Relaxed structures: La2NiAl4Ge2

Films of La2NiAl4Ge2 with (101) faces were cut to different thicknesses. Each has the bulk's composition, and bare surfaces. Indices refer to the conventional cell of the ordered crystal (I4/mmm). The in-plane lattice was held at the bulk's, and all atoms relaxed.

The (101) surface of La2NiAl4Ge2 (I4/mmm), 4.1 Å film, relaxed in r2SCAN:
9
Lattice="4.2626 -0.0004 0 -2.1313 10.2144 0 0 0 16.5988" pbc="T T F"
Al 2.133 9.232 6.949
La -0.003 4.53 7.156
Ge 0.004 7.655 7.164
Al 2.131 2.106 7.776
Ni 0 0.893 8.299
Al 0.001 9.894 8.823
Ge 2.128 4.344 9.435
La 2.134 7.469 9.443
Al -0.001 2.768 9.65

The (101) surface of La2NiAl4Ge2 (I4/mmm), 4.1 Å film, relaxed in PBEsol:
9
Lattice="4.2334 -0.0004 0 -2.1167 10.1223 0 0 0 16.5988" pbc="T T F"
Al 2.117 9.152 6.927
La -0.003 4.487 7.179
Ge 0.004 7.58 7.189
Al 2.116 2.084 7.733
Ni 0 0.885 8.299
Al 0.001 9.808 8.866
Ge 2.113 4.312 9.41
La 2.121 7.404 9.42
Al 0 2.739 9.672

The (101) surface of La2NiAl4Ge2 (I4/mmm), 8.3 Å film, relaxed in r2SCAN:
18
Lattice="4.2626 -0.0004 0 -2.1313 10.2144 0 0 0 20.7387" pbc="T T F"
Al 2.132 9.473 6.72
Ge 0 7.911 6.829
La -0.001 4.319 7.374
Al 2.131 2.094 7.902
Ni 0.001 0.884 8.417
Al 0.001 9.843 8.686
La 2.132 7.461 9.113
Ge 2.132 4.356 9.639
Al -0.001 2.616 10.047
Al 0.001 0.063 10.692
Ge 0 8.537 11.099
La 0 5.431 11.625
Al 2.131 3.049 12.053
Ni 0 1.794 12.321
Al 2.132 0.585 12.837
La 2.133 8.574 13.365
Ge 2.132 4.982 13.909
Al 0 3.42 14.019

The (101) surface of La2NiAl4Ge2 (I4/mmm), 8.3 Å film, relaxed in PBEsol:
18
Lattice="4.2334 -0.0004 0 -2.1167 10.1223 0 0 0 20.7387" pbc="T T F"
Al 2.118 9.371 6.722
Ge 0.001 7.802 6.853
La -0.001 4.349 7.416
Al 2.117 2.094 7.903
Ni 0.001 0.875 8.419
Al 0.001 9.74 8.705
La 2.118 7.392 9.137
Ge 2.117 4.338 9.634
Al -0.001 2.608 10.044
Al 0.001 0.047 10.694
Ge 0.001 8.439 11.105
La 0 5.384 11.602
Al 2.116 3.036 12.034
Ni 0 1.779 12.319
Al 2.117 0.56 12.835
La 2.119 8.428 13.323
Ge 2.116 4.975 13.886
Al 0 3.406 14.017

The (101) surface of La2NiAl4Ge2 (I4/mmm), 12.4 Å film, relaxed in r2SCAN:
27
Lattice="4.2626 -0.0004 0 -2.1313 10.2144 0 0 0 24.8787" pbc="T T F"
Al 2.132 9.522 6.686
Ge 0 7.952 6.763
La 0.001 4.314 7.41
Al 2.132 2.105 7.936
Ni 0 0.913 8.406
Al 0.001 9.847 8.636
La 2.132 7.454 9.022
Ge 2.132 4.368 9.636
Al 0 2.608 10.075
Al 0 0.071 10.648
Ge 0.001 8.511 11.004
La 0 5.364 11.632
Al 2.132 3.05 12.141
Ni 0 1.786 12.439
Al 2.132 0.521 12.737
La 2.132 8.422 13.247
Ge 2.131 5.274 13.875
Al 0.001 3.5 14.231
Al 0.001 0.964 14.804
Ge 0 9.418 15.242
La 0 6.331 15.856
Al 2.132 3.939 16.242
Ni 0 2.659 16.473
Al 2.132 1.466 16.943
La 2.132 9.471 17.469
Ge 2.132 5.834 18.116
Al 0.001 4.263 18.192

The (101) surface of La2NiAl4Ge2 (I4/mmm), 12.4 Å film, relaxed in PBEsol:
27
Lattice="4.2334 -0.0004 0 -2.1167 10.1223 0 0 0 24.8787" pbc="T T F"
Al 2.117 9.419 6.699
Ge 0 7.831 6.812
La 0.001 4.345 7.463
Al 2.117 2.108 7.95
Ni 0 0.904 8.417
Al 0.001 9.744 8.665
La 2.118 7.385 9.063
Ge 2.117 4.35 9.651
Al 0 2.601 10.087
Al 0.001 0.058 10.664
Ge 0.001 8.411 11.024
La 0 5.324 11.636
Al 2.117 3.035 12.138
Ni 0 1.77 12.439
Al 2.117 0.504 12.741
La 2.118 8.337 13.242
Ge 2.117 5.25 13.855
Al 0 3.481 14.215
Al 0.001 0.939 14.792
Ge 0.001 9.311 15.227
La 0 6.276 15.815
Al 2.117 3.917 16.213
Ni 0 2.635 16.462
Al 2.117 1.431 16.929
La 2.117 9.317 17.416
Ge 2.118 5.83 18.066
Al 0.001 4.242 18.179

The (101) surface of La2NiAl4Ge2 (I4/mmm), 16.6 Å film, relaxed in r2SCAN:
36
Lattice="4.2626 -0.0004 0 -2.1313 10.2144 0 0 0 29.0186" pbc="T T F"
Ge 0 7.921 6.748
Al 2.131 9.493 6.669
La 0 4.332 7.391
Al 2.131 2.105 7.914
Ni 0 0.904 8.379
Al 0 9.836 8.595
La 2.132 7.453 9.032
Ge 2.131 4.359 9.615
Al -0.001 2.609 10.049
Al 0 0.074 10.625
Ge -0.001 8.523 10.988
La 0 5.342 11.632
Al 2.132 3.042 12.122
Ni 0 1.791 12.425
Al 2.132 0.52 12.706
La 2.132 8.392 13.202
Ge 2.133 5.235 13.87
Al 0 3.494 14.237
Al 0.001 0.971 14.782
Ge 0 9.443 15.148
La 0.001 6.287 15.816
Al 2.132 3.944 16.313
Ni 0.001 2.674 16.593
Al 2.132 1.422 16.896
La 2.132 9.337 17.387
Ge 2.133 6.155 18.031
Al 0.001 4.391 18.394
Al 0.002 1.855 18.97
Ge 2.133 0.105 19.403
La 0.001 7.226 19.986
Al 2.133 4.843 20.423
Ni 0.001 3.561 20.639
Al 2.132 2.359 21.105
La 0.001 0.133 21.627
Al 0.002 5.185 22.35
Ge 2.133 6.758 22.27

The (101) surface of La2NiAl4Ge2 (I4/mmm), 16.6 Å film, relaxed in PBEsol:
36
Lattice="4.2334 -0.0004 0 -2.1167 10.1223 0 0 0 29.0186" pbc="T T F"
Al 2.116 9.395 6.699
Ge 0 7.806 6.811
La 0 4.356 7.461
Al 2.117 2.108 7.947
Ni 0 0.897 8.408
Al 0 9.736 8.643
La 2.117 7.384 9.083
Ge 2.117 4.342 9.649
Al -0.001 2.602 10.077
Al 0 0.061 10.655
Ge 0 8.417 11.023
La 0 5.305 11.654
Al 2.117 3.028 12.133
Ni 0 1.775 12.439
Al 2.117 0.502 12.722
La 2.117 8.311 13.215
Ge 2.118 5.22 13.864
Al 0 3.477 14.235
Al 0.001 0.947 14.784
Ge 0 9.326 15.154
La 0.001 6.235 15.803
Al 2.118 3.922 16.296
Ni 0.001 2.65 16.579
Al 2.117 1.396 16.885
La 2.118 9.241 17.365
Ge 2.118 6.129 17.996
Al 0.001 4.363 18.364
Al 0.002 1.822 18.942
Ge 2.118 0.082 19.369
La 0.001 7.162 19.935
Al 2.118 4.811 20.375
Ni 0.001 3.527 20.611
Al 2.118 2.315 21.072
La 0.001 0.068 21.558
Ge 2.118 6.74 22.207
Al 0.002 5.151 22.319
